Relaxed structures: P63/mmc Pr(0001) on R-3c AlF3(10-11)

7 cells of Pr(0001) on 4 of AlF3(10-11), with [1-540] along [1-210]; the film is strained by +2.7% and −2.8% in the plane and −0.1% along its normal. The learned potential PET-MAD placed the film on the substrate, for up to three pairs of terminations. DFT then relaxed up to 6 Å on each side of the interface, with the rest of the substrate held and the rest of the film rigid, and the same atoms of each slab alone.

The interface (Al40F120Pr28), relaxed in r2SCAN+rVV10:
188
Lattice="-9.5902 0 0 4.7951 -8.7683 0 0 0 44.8" pbc="T T F"
F 4.537 -8.569 7.038
F 2.14 -4.184 7.038
F 0.054 -7.799 7.126
F -2.343 -3.415 7.126
F 2.534 -7.509 8.316
F 0.136 -3.125 8.316
Al 0.701 -7.998 8.608
Al 4.347 -7.992 8.553
Al -1.697 -3.613 8.608
Al 1.949 -3.607 8.553
F -3.57 -8.697 9.134
F -4.673 -6.446 9.133
F -5.967 -4.313 9.134
F -7.071 -2.061 9.133
F -0.985 -5.078 9.165
F -3.382 -0.694 9.165
F -0.943 -8.672 9.572
F -3.341 -4.288 9.572
F 0.656 -6.737 9.767
F -1.741 -2.353 9.767
F 1.376 -4.39 10.033
F -1.022 -0.006 10.033
Al -4.825 -5.073 10.301
Al -7.223 -0.689 10.301
Al 0.009 -5.33 10.67
Al -2.388 -0.945 10.67
F -6.227 -6.112 11.086
F -8.625 -1.727 11.086
F -1.385 -6.222 11.187
F -3.782 -1.838 11.187
F -2.855 -8.195 11.492
F 1.879 -8.226 11.524
F -5.253 -3.811 11.492
F -0.518 -3.841 11.524
F -3.79 -5.882 11.642
F -6.187 -1.498 11.642
F 0.952 -5.881 12.038
F -1.446 -1.497 12.038
Al -2.43 -6.778 12.496
Al 2.428 -6.775 12.498
Al -4.828 -2.394 12.496
Al 0.031 -2.391 12.498
F -0.957 -7.682 13.09
F 3.839 -7.682 13.09
F -3.354 -3.298 13.09
F 1.441 -3.298 13.09
F -1.913 -5.357 13.488
F 2.882 -5.357 13.488
F -4.311 -0.973 13.488
F 0.484 -0.973 13.488
F -3.354 -7.417 13.886
F 1.441 -7.417 13.886
F -5.752 -3.033 13.886
F -0.957 -3.033 13.886
Al -4.795 -8.318 14.473
Al 0 -8.318 14.473
Al -7.193 -3.933 14.473
Al -2.398 -3.933 14.473
F -3.839 -4.834 15.06
F 0.956 -4.834 15.06
F -6.236 -0.45 15.06
F -1.441 -0.45 15.06
F -5.28 -6.894 15.458
F -0.485 -6.894 15.458
F -7.677 -2.51 15.458
F -2.882 -2.51 15.458
F -6.236 -4.569 15.856
F -1.441 -4.569 15.856
F -8.634 -0.185 15.856
F -3.839 -0.185 15.856
Al -4.795 -5.47 16.443
Al 0 -5.47 16.443
Al -7.193 -1.086 16.443
Al -2.398 -1.086 16.443
F -3.354 -6.371 17.03
F 1.441 -6.371 17.03
F -5.752 -1.986 17.03
F -0.957 -1.986 17.03
F -1.913 -8.43 17.428
F 2.882 -8.43 17.428
F -4.311 -4.046 17.428
F 0.484 -4.046 17.428
F -5.752 -6.106 17.827
F -0.957 -6.106 17.827
F -8.149 -1.722 17.827
F -3.354 -1.722 17.827
Al -2.398 -7.006 18.413
Al 2.398 -7.006 18.413
Al -4.795 -2.622 18.413
Al 0 -2.622 18.413
F -3.839 -7.907 19
F 0.956 -7.907 19
F -6.236 -3.523 19
F -1.441 -3.523 19
F -2.882 -5.583 19.399
F 1.913 -5.583 19.399
F -5.28 -1.198 19.399
F -0.485 -1.198 19.399
F -1.441 -7.642 19.797
F 3.354 -7.642 19.797
F -3.839 -3.258 19.797
F 0.956 -3.258 19.797
Al -4.795 -8.543 20.384
Al 0 -8.543 20.384
Al -7.193 -4.159 20.384
Al -2.398 -4.159 20.384
F -5.752 -5.06 20.971
F -0.956 -5.06 20.971
F -8.149 -0.675 20.971
F -3.354 -0.675 20.971
F -4.311 -7.119 21.369
F 0.484 -7.119 21.369
F -6.708 -2.735 21.369
F -1.913 -2.735 21.369
F -3.352 -4.801 21.768
F 1.431 -4.792 21.767
F -5.749 -0.406 21.766
F -0.952 -0.41 21.772
Al -0.02 -5.696 22.347
Al -4.8 -5.695 22.364
Al -7.183 -1.309 22.364
Al -2.384 -1.315 22.358
F 3.307 -6.579 22.889
F -1.448 -6.587 22.989
F -3.789 -2.224 22.997
F 0.972 -2.229 22.95
F 1.878 -8.657 23.302
F -0.525 -4.27 23.32
F -2.844 -8.659 23.38
F -5.231 -4.266 23.373
F -3.857 -6.357 23.746
F 0.918 -6.308 23.736
F -6.205 -1.941 23.729
F -1.392 -1.92 23.761
Al 2.335 -7.229 24.271
Al 0.018 -2.901 24.323
Al -2.4 -7.214 24.39
Al -4.769 -2.82 24.372
F 3.837 -8.108 24.776
F 1.436 -3.847 24.882
F -0.97 -8.037 25.075
F -3.371 -3.693 25.098
F 2.914 -5.85 25.253
F 0.615 -1.503 25.335
F -2.041 -5.785 25.41
F -4.363 -1.403 25.412
F -3.435 -7.922 25.721
F 1.465 -7.864 25.679
F -0.894 -3.519 25.738
F -5.789 -3.443 25.702
Al -0.119 -0.095 26.071
Al 2.39 -4.487 26.262
Al -0.01 -8.738 26.492
Al -2.339 -4.333 26.508
F -1.44 -1.045 26.652
F -6.372 -0.861 26.97
F 1.091 -5.329 27.101
F -7.569 -3.071 27.301
F -5.996 -5.005 27.496
F -4.914 -8.037 27.621
Pr -5.299 -2.668 28.466
Pr -2.715 -8.601 29.048
Pr -1.922 -1.158 29.045
Pr 0.67 -3.857 29.136
Pr 0.388 -7.404 29.437
Pr -5.702 -6.375 29.438
Pr -2.604 -4.776 29.67
Pr 0.863 -1.757 31.877
Pr -5.235 -0.803 31.894
Pr -5.951 -4.246 31.975
Pr 2.922 -8.146 32.25
Pr -3.166 -6.969 32.221
Pr 0.221 -5.578 32.271
Pr -2.488 -2.948 32.365
Pr -2.473 -8.729 35.173
Pr 0.953 -7.476 35.173
Pr -5.213 -6.224 35.173
Pr -1.788 -4.971 35.173
Pr 1.638 -3.719 35.173
Pr -4.528 -2.466 35.173
Pr -1.103 -1.213 35.173
Pr -4.5 -8.298 37.952
Pr -1.074 -7.045 37.952
Pr 2.351 -5.793 37.952
Pr -3.815 -4.54 37.952
Pr -0.39 -3.287 37.952
Pr -6.555 -2.035 37.952
Pr -3.13 -0.782 37.952

The strained slab of P63/mmc Pr(0001) alone (Pr28), relaxed in r2SCAN+rVV10:
28
Lattice="-9.5902 0 0 4.7951 -8.7683 0 0 0 22.4" pbc="T T F"
Pr -1.117 -5.002 6.85
Pr -0.43 -1.249 6.846
Pr 1.618 -7.516 6.854
Pr -4.538 -6.263 6.855
Pr -7.278 -3.76 6.858
Pr -3.858 -2.501 6.864
Pr -6.595 0.001 6.856
Pr 3.738 -7.997 9.68
Pr -2.426 -6.744 9.685
Pr 0.996 -5.495 9.685
Pr -5.165 -4.24 9.689
Pr -1.741 -2.99 9.687
Pr -7.909 -1.735 9.682
Pr -4.483 -0.485 9.695
Pr -2.249 -8.604 12.764
Pr 1.176 -7.351 12.764
Pr -4.989 -6.099 12.764
Pr -1.564 -4.846 12.764
Pr 1.861 -3.594 12.764
Pr -4.304 -2.341 12.764
Pr -0.879 -1.088 12.764
Pr -4.276 -8.173 15.543
Pr -0.851 -6.92 15.543
Pr 2.574 -5.668 15.543
Pr -3.591 -4.415 15.543
Pr -0.166 -3.162 15.543
Pr -6.331 -1.91 15.543
Pr -2.906 -0.657 15.543
